Relaxed structures from a DFT study of Si on Y's site in Y2O3 (Ia-3)

They can include metastable forms and reference structures, such as a clean host or a free molecule. Learned potentials proposed many of the starting structures, and made any amorphous part.

A periodic cell (O96SiY63, charge -1), relaxed in DD-r2SCAN (26.7% exact exchange):
160
Lattice="0 -10.5661 -10.5661 10.5661 0 10.5661 -10.5661 -10.5661 0" pbc="T T T"
O -1.576 -11.874 -9.437
O -4.134 -14.269 -9.295
O -6.553 -17.01 -8.947
Y -2.615 -13.272 -7.952
Y -7.922 -18.493 -7.926
Y -4.94 -15.859 -7.925
Y -0.304 -10.6 -7.939
O -4.007 -11.877 -6.967
O -6.551 -14.68 -6.883
O 1.304 -9.427 -6.896
O -4.123 -17.466 -6.552
O -1.196 -12.162 -6.57
O -6.428 -19.531 -6.549
O -8.962 -17.111 -6.437
O -3.678 -14.619 -6.44
O -1.481 -9.336 -6.422
Y -5.276 -13.221 -5.64
Y 0.019 -7.927 -5.628
Y -2.723 -10.873 -5.432
Y -2.639 -16.196 -5.28
Y -7.923 -15.502 -5.282
Y 2.649 -10.224 -5.28
Y -5.28 -18.491 -4.94
Y -0.036 -13.172 -4.935
O -4.039 -9.018 -4.355
O -3.675 -19.864 -4.147
O -6.886 -17.115 -4.123
O -1.637 -14.554 -4.122
O -4.155 -12.065 -4.056
O 1.576 -11.807 -4.124
O -1.151 -17.424 -4.015
O -6.422 -14.25 -4.014
O 1.176 -8.953 -4.012
O -1.149 -6.923 -4.017
O -4.019 -17.005 -3.685
O -9.286 -14.703 -3.675
O 1.213 -14.625 -3.661
O -1.32 -11.657 -3.712
O 4.021 -9.406 -3.683
Y -2.635 -18.489 -2.653
Y -2.666 -13.159 -2.655
Y 5.631 -10.569 -2.653
Y -5.036 -10.519 -2.659
Y -2.733 -7.834 -2.658
Y -0.346 -5.297 -2.651
Y -5.625 -15.852 -2.638
Y -0.355 -15.826 -2.625
Y -7.911 -13.204 -2.643
Y 2.627 -13.186 -2.627
Y 0.319 -10.542 -2.649
Y 2.646 -7.927 -2.639
O -1.267 -19.961 -1.624
O -4.019 -14.687 -1.598
O -6.528 -11.776 -1.556
O 4.008 -11.688 -1.583
O -1.291 -9.382 -1.62
O 1.268 -6.438 -1.592
O 1.22 -16.984 -1.545
O -1.188 -14.221 -1.258
O -9.396 -12.183 -1.276
O 1.14 -12.133 -1.25
O -4.141 -8.963 -1.298
O 6.44 -8.955 -1.308
O 4.136 -6.897 -1.26
O -1.161 -3.696 -1.292
O -6.885 -14.6 -1.156
O -3.696 -11.824 -1.158
O 6.884 -11.833 -1.189
O -1.608 -6.559 -1.162
O -1.641 -17.111 -1.148
O 3.649 -14.559 -1.142
O 1.606 -9.286 -1.143
Y -0.008 -18.483 -0.33
Y -5.282 -13.215 -0.333
Y 5.272 -13.202 -0.341
Y -0.009 -7.923 -0.347
Y 7.953 -10.262 -0.052
Y 2.631 -16.184 0.006
Y -2.656 -15.515 0.018
Y -7.92 -10.91 -0.009
Y 2.651 -10.885 0.034
Y -2.646 -10.218 -0.022
Y 2.654 -5.644 0.006
Y -2.671 -4.946 -0.033
Y -0.004 -13.199 0.35
Y -5.292 -7.924 0.345
Y 5.305 -7.944 0.341
Y 0.014 -2.672 0.318
O 1.59 -14.571 1.182
O -1.607 -11.826 1.166
O -6.879 -9.306 1.161
O -3.683 -6.561 1.154
O 6.884 -6.586 1.246
O 1.616 -4.036 1.157
O 1.143 -17.45 1.295
O -4.146 -14.284 1.298
O -6.43 -12.174 1.285
O 4.131 -12.156 1.286
O 3.707 -9.285 1.258
O -1.15 -8.965 1.265
O 9.415 -9.013 1.276
O 1.193 -6.914 1.29
O 6.566 -9.474 1.454
O -1.276 -14.692 1.604
O 1.268 -11.713 1.612
O -4.009 -9.417 1.594
O 4.039 -6.443 1.615
O -1.254 -4.173 1.556
O 1.284 -1.184 1.586
Y -2.641 -13.215 2.649
Y -5.622 -10.57 2.642
Y -0.328 -10.552 2.649
Y -2.638 -7.926 2.639
Y 0.349 -5.285 2.642
Y 2.646 -2.653 2.645
Y 0.322 -15.856 2.656
Y 2.647 -13.181 2.653
Y 5.046 -10.564 2.672
Y 7.924 -8.067 2.663
Y 2.67 -7.875 2.7
Y 5.621 -5.307 2.686
O -4.008 -11.735 3.679
O 1.328 -9.387 3.688
O 9.253 -6.48 3.678
O -1.271 -6.436 3.675
O 4.013 -4.133 3.681
O 1.16 -14.247 4.023
O -1.149 -12.168 4.012
O 1.113 -3.647 4.006
O 3.719 -11.781 4.141
O -1.581 -9.297 4.125
O 1.588 -6.521 4.127
O 6.878 -4.062 4.132
O 3.684 -1.27 4.13
O 6.328 -7.034 4.225
O 4.296 -8.814 4.274
Si 5.924 -8.607 4.681
Y 0.012 -7.912 4.947
Y 5.276 -2.648 4.939
Y -2.629 -10.914 5.286
Y 7.906 -5.638 5.349
Y 2.617 -4.915 5.332
Y 2.665 -10.206 5.371
Y 0.006 -13.206 5.631
O 1.596 -11.846 6.431
O 8.994 -4.021 6.417
O 6.446 -1.601 6.532
O 1.099 -8.959 6.554
O 3.427 -6.374 6.64
O 4.109 -3.61 6.551
O -1.27 -11.727 6.893
O 3.753 -9.646 7.139
O 6.744 -6.149 7.105
Y 0.354 -10.557 7.93
Y 2.657 -7.91 7.921
Y 4.902 -5.31 7.895
Y 7.899 -2.675 7.909
O 6.517 -4.064 9.014
O 4.121 -6.884 9.347
O 1.55 -9.305 9.469

A periodic cell (O96SiY63, charge +2, net moment 1 μB), relaxed in r2SCAN:
160
Lattice="0 -10.6089 -10.6089 10.6089 0 10.6089 -10.6089 -10.6089 0" pbc="T T T"
O -1.583 -11.881 -9.447
O -4.136 -14.309 -9.341
O -6.568 -17.068 -8.982
Y -7.977 -18.544 -7.972
Y -4.961 -15.886 -7.956
Y -2.644 -13.256 -7.955
Y -0.328 -10.61 -7.956
O -6.205 -20.113 -7.062
O -6.582 -14.745 -6.916
O -4.028 -11.771 -6.913
O 1.329 -9.441 -6.925
O -4.185 -17.532 -6.585
O -1.147 -12.213 -6.582
O -8.966 -17.198 -6.479
O -3.694 -14.641 -6.462
O -1.584 -9.338 -6.464
Y -5.306 -13.253 -5.649
Y 0.01 -7.961 -5.644
Y -2.648 -16.248 -5.296
Y -7.951 -15.559 -5.308
Y -2.652 -10.949 -5.307
Y 2.651 -10.365 -5.339
Y -5.241 -18.566 -4.954
Y -0.002 -13.258 -4.955
O -6.889 -17.212 -4.192
O -3.674 -19.928 -4.136
O -1.608 -14.646 -4.145
O 1.566 -11.869 -4.113
O -3.7 -9.337 -4.131
O -1.163 -17.514 -4.023
O -6.467 -14.311 -4.021
O -4.158 -12.213 -4.025
O 1.162 -9.017 -4.042
O -1.157 -6.908 -4.038
O 4.052 -9.457 -3.836
O -4.044 -17.101 -3.707
O 1.276 -14.755 -3.696
O -9.333 -14.744 -3.698
O -1.288 -11.771 -3.699
Y -5.659 -15.922 -2.652
Y -7.957 -13.27 -2.65
Y -2.642 -13.26 -2.672
Y 2.649 -13.256 -2.654
Y -4.962 -10.606 -2.652
Y 0.338 -10.61 -2.651
Y 5.645 -10.609 -2.663
Y -2.642 -7.95 -2.663
Y 2.646 -7.973 -2.682
Y -0.339 -5.304 -2.656
Y -2.635 -18.567 -2.631
Y -0.333 -15.912 -2.645
O -1.249 -20.05 -1.593
O 1.282 -17.08 -1.586
O -4.049 -14.733 -1.597
O 4.028 -11.748 -1.624
O -1.292 -9.465 -1.591
O 1.278 -6.48 -1.624
O -6.562 -11.791 -1.526
O -1.17 -14.312 -1.271
O -9.441 -12.211 -1.267
O 1.157 -12.223 -1.268
O 6.465 -9.007 -1.283
O 4.143 -6.923 -1.295
O -1.155 -3.689 -1.275
O 3.698 -14.627 -1.153
O -3.683 -11.89 -1.174
O 6.913 -11.875 -1.181
O 1.608 -9.333 -1.17
O -4.137 -8.999 -1.241
O -1.604 -6.579 -1.163
O -1.603 -17.184 -1.142
O -6.894 -14.622 -1.127
Y -5.243 -13.259 -0.365
Y -0.003 -18.557 -0.322
Y 5.306 -13.252 -0.346
Y -0.008 -7.96 -0.345
Y 2.654 -16.238 0.005
Y -2.657 -15.577 -0.002
Y -7.969 -10.987 0.005
Y 2.646 -10.952 0.001
Y -2.665 -10.281 -0.022
Y 7.96 -10.27 0.005
Y 2.655 -5.661 0.001
Y -2.639 -4.956 -0.005
Y -0.006 -13.254 0.339
Y 5.301 -7.966 0.341
Y -5.291 -7.887 0.299
Y 0.012 -2.668 0.354
O -7.188 -9.084 0.792
O 1.584 -14.641 1.16
O -1.634 -11.877 1.153
O 3.692 -9.339 1.164
O -3.683 -6.615 1.161
O 6.913 -6.577 1.158
O 1.64 -4.029 1.176
O 1.179 -17.532 1.303
O -4.201 -14.284 1.276
O 4.138 -12.219 1.271
O -1.255 -9.005 1.28
O 9.459 -9 1.284
O 1.147 -6.927 1.273
O -1.315 -14.735 1.625
O 1.252 -11.761 1.614
O -6.174 -11.589 1.594
O 6.583 -9.452 1.607
O 4.028 -6.481 1.603
O -1.265 -4.15 1.608
O 1.322 -1.183 1.62
O -4.284 -9.609 1.7
Y -2.682 -13.263 2.609
Y 2.646 -13.25 2.649
Si -5.306 -10.582 2.623
Y 0.347 -5.314 2.646
Y 0.333 -15.9 2.662
Y -0.37 -10.606 2.652
Y 4.958 -10.609 2.653
Y 2.649 -7.967 2.655
Y 7.959 -7.959 2.657
Y -2.661 -7.942 2.695
Y 5.639 -5.323 2.655
Y 2.634 -2.645 2.759
O -4.279 -11.538 3.544
O 1.252 -9.458 3.709
O -1.303 -6.481 3.69
O 9.342 -6.46 3.698
O 4.023 -4.187 3.681
O 1.144 -14.3 4.03
O -1.261 -12.207 4.023
O 4.14 -9.001 4.039
O 6.47 -6.903 4.036
O 1.155 -3.7 4.026
O 3.69 -11.881 4.147
O -1.632 -9.331 4.149
O 6.91 -3.974 4.131
O 1.59 -6.585 4.153
O 3.504 -1.523 4.396
Y 0 -7.961 4.976
Y 5.242 -2.668 4.985
Y -2.672 -10.93 5.314
Y 2.651 -10.266 5.308
Y 7.959 -5.631 5.297
Y 2.647 -4.976 5.313
Y -0.013 -13.256 5.638
Y 5.309 -7.956 5.65
O 1.602 -11.886 6.471
O 3.695 -6.59 6.474
O 9.006 -4.017 6.46
O 6.471 -1.59 6.53
O 1.158 -8.996 6.61
O 4.153 -3.721 6.59
O -1.283 -11.735 6.897
O 4.027 -9.46 6.933
O 6.587 -6.46 6.91
Y 0.336 -10.622 7.952
Y 2.667 -7.947 7.958
Y 4.976 -5.293 7.954
Y 7.957 -2.652 7.953
O 6.588 -4.136 8.999
O 4.163 -6.886 9.339
O 1.638 -9.347 9.499

A periodic cell (O96SiY63, charge +1), relaxed in r2SCAN:
160
Lattice="0 -10.6089 -10.6089 10.6089 0 10.6089 -10.6089 -10.6089 0" pbc="T T T"
O -1.578 -11.879 -9.448
O -4.135 -14.305 -9.34
O -6.578 -17.028 -8.979
Y -7.949 -18.596 -8.045
Y -4.963 -15.891 -7.961
Y -2.64 -13.255 -7.958
Y -0.321 -10.609 -7.956
O -6.136 -20.159 -6.952
O -6.579 -14.738 -6.906
O -4.027 -11.766 -6.912
O 1.339 -9.453 -6.918
O -4.189 -17.529 -6.583
O -1.148 -12.211 -6.582
O -8.966 -17.196 -6.48
O -3.693 -14.635 -6.461
O -1.578 -9.339 -6.464
Y -5.308 -13.253 -5.647
Y 0.033 -7.96 -5.649
Y -2.657 -16.25 -5.301
Y -7.953 -15.564 -5.306
Y -2.651 -10.946 -5.306
Y 2.668 -10.366 -5.337
Y -5.255 -18.588 -4.97
Y 0.001 -13.255 -4.958
O -6.891 -17.215 -4.187
O -3.684 -19.934 -4.137
O -1.613 -14.643 -4.148
O 1.561 -11.866 -4.106
O -3.7 -9.336 -4.128
O -1.17 -17.516 -4.031
O -6.465 -14.304 -4.014
O -4.158 -12.21 -4.022
O 1.168 -9.015 -4.036
O -1.153 -6.916 -4.033
O 4.048 -9.458 -3.807
O -4.053 -17.1 -3.713
O 1.272 -14.753 -3.702
O -9.329 -14.74 -3.686
O -1.29 -11.769 -3.697
Y -5.658 -15.913 -2.652
Y -0.341 -15.913 -2.652
Y -2.649 -13.26 -2.668
Y 2.647 -13.259 -2.657
Y 5.644 -10.614 -2.659
Y -2.649 -7.953 -2.651
Y 2.65 -7.972 -2.678
Y -0.337 -5.304 -2.652
Y -2.649 -18.567 -2.635
Y -7.959 -13.246 -2.625
Y -4.965 -10.604 -2.644
Y 0.337 -10.608 -2.649
O -1.29 -20.057 -1.606
O 1.272 -17.074 -1.601
O -4.053 -14.727 -1.59
O 4.025 -11.753 -1.622
O -1.294 -9.465 -1.586
O 1.28 -6.478 -1.617
O -6.561 -11.76 -1.496
O -1.17 -14.311 -1.273
O -9.441 -12.203 -1.267
O 1.156 -12.224 -1.265
O 6.451 -9.008 -1.281
O 4.143 -6.914 -1.29
O -1.153 -3.693 -1.27
O -1.613 -17.183 -1.155
O 3.692 -14.627 -1.155
O -3.684 -11.893 -1.166
O 6.909 -11.882 -1.175
O 1.606 -9.335 -1.163
O -4.144 -9.01 -1.235
O -1.602 -6.581 -1.159
O -6.891 -14.612 -1.117
Y 0.001 -18.571 -0.345
Y 5.303 -13.26 -0.347
Y -5.255 -13.239 -0.333
Y -0.009 -7.961 -0.341
Y 2.648 -16.248 0
Y -2.657 -15.577 -0.003
Y 2.645 -10.956 0.002
Y -7.941 -10.852 0.034
Y -2.674 -10.279 -0.01
Y 7.958 -10.272 0.002
Y 2.656 -5.654 0.003
Y -2.643 -4.965 0.004
Y -0.006 -13.259 0.343
Y 5.301 -7.965 0.343
Y -5.363 -7.934 0.318
Y 0.033 -2.649 0.346
O -7.121 -9.059 0.877
O 1.588 -14.638 1.16
O -1.634 -11.882 1.155
O 3.691 -9.339 1.162
O -3.693 -6.621 1.17
O 6.916 -6.583 1.158
O 1.643 -4.022 1.176
O 1.158 -17.527 1.287
O -4.189 -14.297 1.28
O 4.138 -12.22 1.271
O -1.251 -9.005 1.281
O 9.461 -9.007 1.278
O 1.148 -6.92 1.272
O -1.309 -14.74 1.624
O 1.252 -11.764 1.615
O -6.136 -11.667 1.649
O 6.582 -9.452 1.609
O 4.03 -6.48 1.603
O -1.265 -4.144 1.607
O 1.339 -1.156 1.615
O -4.253 -9.643 1.736
Y -2.679 -13.27 2.617
Y 0.347 -5.301 2.645
Y 0.347 -15.917 2.661
Y 2.646 -13.256 2.652
Si -5.292 -10.609 2.653
Y -0.374 -10.609 2.653
Y 4.957 -10.609 2.653
Y 2.646 -7.962 2.653
Y 7.968 -7.963 2.655
Y -2.679 -7.948 2.688
Y 5.646 -5.327 2.658
Y 2.66 -2.621 2.742
O -4.253 -11.575 3.569
O 1.252 -9.454 3.69
O -1.309 -6.478 3.682
O 9.344 -6.465 3.699
O 4.031 -4.19 3.675
O 1.148 -14.298 4.034
O -1.251 -12.213 4.024
O 4.138 -8.998 4.034
O 6.474 -6.913 4.037
O 1.158 -3.691 4.019
O 3.691 -11.879 4.143
O 1.588 -6.579 4.146
O 6.916 -3.988 4.136
O -1.634 -9.336 4.15
O 3.487 -1.55 4.428
Y -0.006 -7.959 4.963
Y 5.246 -2.675 4.988
Y -2.674 -10.938 5.316
Y 2.645 -10.262 5.304
Y 7.966 -5.644 5.301
Y 2.648 -4.97 5.305
Y -0.009 -13.257 5.647
Y 5.303 -7.957 5.652
O 1.606 -11.883 6.469
O 3.692 -6.591 6.46
O 9.007 -4.028 6.465
O 6.465 -1.599 6.541
O 1.156 -8.994 6.571
O 4.15 -3.726 6.592
O -1.294 -11.753 6.891
O 4.025 -9.465 6.927
O 6.586 -6.465 6.912
Y 0.337 -10.61 7.955
Y 2.647 -7.959 7.963
Y 4.97 -5.304 7.957
Y 7.96 -2.656 7.957
O 6.586 -4.144 9.003
O 4.15 -6.882 9.322
O 1.561 -9.352 9.411

A periodic cell (O96SiY63, charge -1), relaxed in r2SCAN:
160
Lattice="0 -10.6089 -10.6089 10.6089 0 10.6089 -10.6089 -10.6089 0" pbc="T T T"
O -1.582 -11.924 -9.477
O -4.153 -14.326 -9.331
O -6.581 -17.077 -8.984
Y -7.953 -18.568 -7.958
Y -4.961 -15.923 -7.957
Y -2.626 -13.325 -7.984
Y -0.304 -10.643 -7.971
O -4.023 -11.92 -6.995
O -6.579 -14.742 -6.912
O 1.311 -9.467 -6.924
O -6.452 -19.61 -6.578
O -4.142 -17.537 -6.58
O -1.199 -12.211 -6.597
O -8.998 -17.182 -6.461
O -3.694 -14.675 -6.464
O -1.487 -9.372 -6.446
Y -5.299 -13.274 -5.662
Y 0.019 -7.958 -5.65
Y -2.732 -10.918 -5.452
Y -2.65 -16.26 -5.301
Y -7.956 -15.566 -5.304
Y 2.66 -10.266 -5.302
Y -5.302 -18.566 -4.96
Y -0.035 -13.226 -4.955
O -4.052 -9.054 -4.37
O -3.69 -19.943 -4.165
O -6.914 -17.186 -4.142
O -1.643 -14.611 -4.141
O -4.173 -12.115 -4.07
O 1.583 -11.858 -4.143
O -1.153 -17.495 -4.029
O -6.446 -14.308 -4.028
O 1.178 -8.99 -4.026
O -1.151 -6.95 -4.031
O -4.033 -17.071 -3.7
O -9.322 -14.764 -3.689
O 1.221 -14.688 -3.675
O -1.326 -11.703 -3.726
O 4.035 -9.446 -3.697
Y -2.646 -18.563 -2.663
Y -7.944 -13.258 -2.653
Y -2.676 -13.212 -2.666
Y -5.055 -10.561 -2.671
Y 0.32 -10.586 -2.659
Y 5.653 -10.611 -2.663
Y -2.743 -7.866 -2.669
Y -0.346 -5.318 -2.662
Y -5.647 -15.916 -2.648
Y -0.356 -15.89 -2.636
Y 2.638 -13.24 -2.638
Y 2.657 -7.959 -2.649
O -1.274 -20.044 -1.631
O 1.228 -17.051 -1.552
O -4.034 -14.749 -1.604
O -6.557 -11.82 -1.563
O 4.022 -11.735 -1.59
O -1.297 -9.422 -1.625
O 1.275 -6.461 -1.598
O -1.191 -14.279 -1.265
O -9.436 -12.233 -1.282
O 1.143 -12.183 -1.258
O -4.159 -9 -1.305
O 6.463 -8.991 -1.315
O 4.155 -6.925 -1.266
O -1.163 -3.711 -1.298
O -1.648 -17.182 -1.151
O -6.914 -14.657 -1.158
O -3.711 -11.875 -1.16
O 6.911 -11.883 -1.191
O -1.616 -6.588 -1.165
O 3.665 -14.617 -1.146
O 1.613 -9.322 -1.146
Y -0.008 -18.558 -0.331
Y -5.304 -13.268 -0.334
Y 5.293 -13.257 -0.342
Y -0.009 -7.956 -0.348
Y 7.985 -10.305 -0.052
Y 2.642 -16.249 0.005
Y -2.667 -15.578 0.018
Y -7.953 -10.954 -0.008
Y 2.662 -10.929 0.034
Y -2.657 -10.26 -0.022
Y 2.665 -5.666 0.007
Y -2.681 -4.967 -0.033
Y -5.313 -7.956 0.346
Y 5.326 -7.976 0.343
Y 0.014 -2.683 0.319
Y -0.004 -13.253 0.35
O 1.597 -14.629 1.184
O -1.613 -11.876 1.169
O -6.907 -9.342 1.164
O -3.698 -6.589 1.157
O 6.912 -6.613 1.248
O 1.623 -4.05 1.16
O 1.146 -17.521 1.302
O -4.165 -14.341 1.305
O -6.454 -12.223 1.292
O 4.15 -12.207 1.293
O 3.721 -9.321 1.26
O -1.153 -9.001 1.273
O 9.456 -9.05 1.283
O 1.196 -6.942 1.297
O 6.594 -9.514 1.462
O -1.284 -14.754 1.61
O 1.275 -11.759 1.618
O -4.024 -9.458 1.6
O 4.053 -6.466 1.621
O -1.262 -4.192 1.563
O 1.291 -1.187 1.592
Y -2.649 -7.959 2.65
Y 0.322 -15.921 2.667
Y -2.652 -13.268 2.659
Y 2.658 -13.236 2.663
Y -5.644 -10.613 2.653
Y -0.328 -10.594 2.659
Y 5.063 -10.606 2.682
Y 7.958 -8.097 2.672
Y 2.679 -7.906 2.71
Y 0.349 -5.306 2.654
Y 5.644 -5.327 2.697
Y 2.656 -2.663 2.656
O -4.022 -11.78 3.694
O 1.334 -9.428 3.702
O -1.279 -6.459 3.69
O 9.289 -6.503 3.693
O 4.027 -4.151 3.695
O 1.162 -14.305 4.037
O -1.152 -12.217 4.026
O 1.115 -3.662 4.02
O -1.587 -9.333 4.144
O 1.594 -6.549 4.147
O 3.698 -1.277 4.149
O 3.733 -11.832 4.159
O 6.349 -7.054 4.241
O 6.907 -4.075 4.151
O 4.311 -8.851 4.288
Si 5.952 -8.642 4.695
Y 0.012 -7.944 4.968
Y 5.297 -2.659 4.96
Y -2.64 -10.957 5.307
Y 2.675 -10.249 5.392
Y 7.939 -5.659 5.37
Y 2.628 -4.937 5.353
Y 0.005 -13.259 5.653
O 9.03 -4.035 6.443
O 1.602 -11.895 6.456
O 1.101 -8.995 6.583
O 4.128 -3.626 6.579
O 6.47 -1.607 6.56
O 3.446 -6.406 6.661
O -1.277 -11.773 6.921
O 6.771 -6.176 7.132
O 3.77 -9.682 7.163
Y 4.922 -5.334 7.926
Y 7.931 -2.685 7.941
Y 0.354 -10.599 7.963
Y 2.669 -7.942 7.951
O 6.546 -4.084 9.05
O 4.139 -6.912 9.382
O 1.557 -9.342 9.509
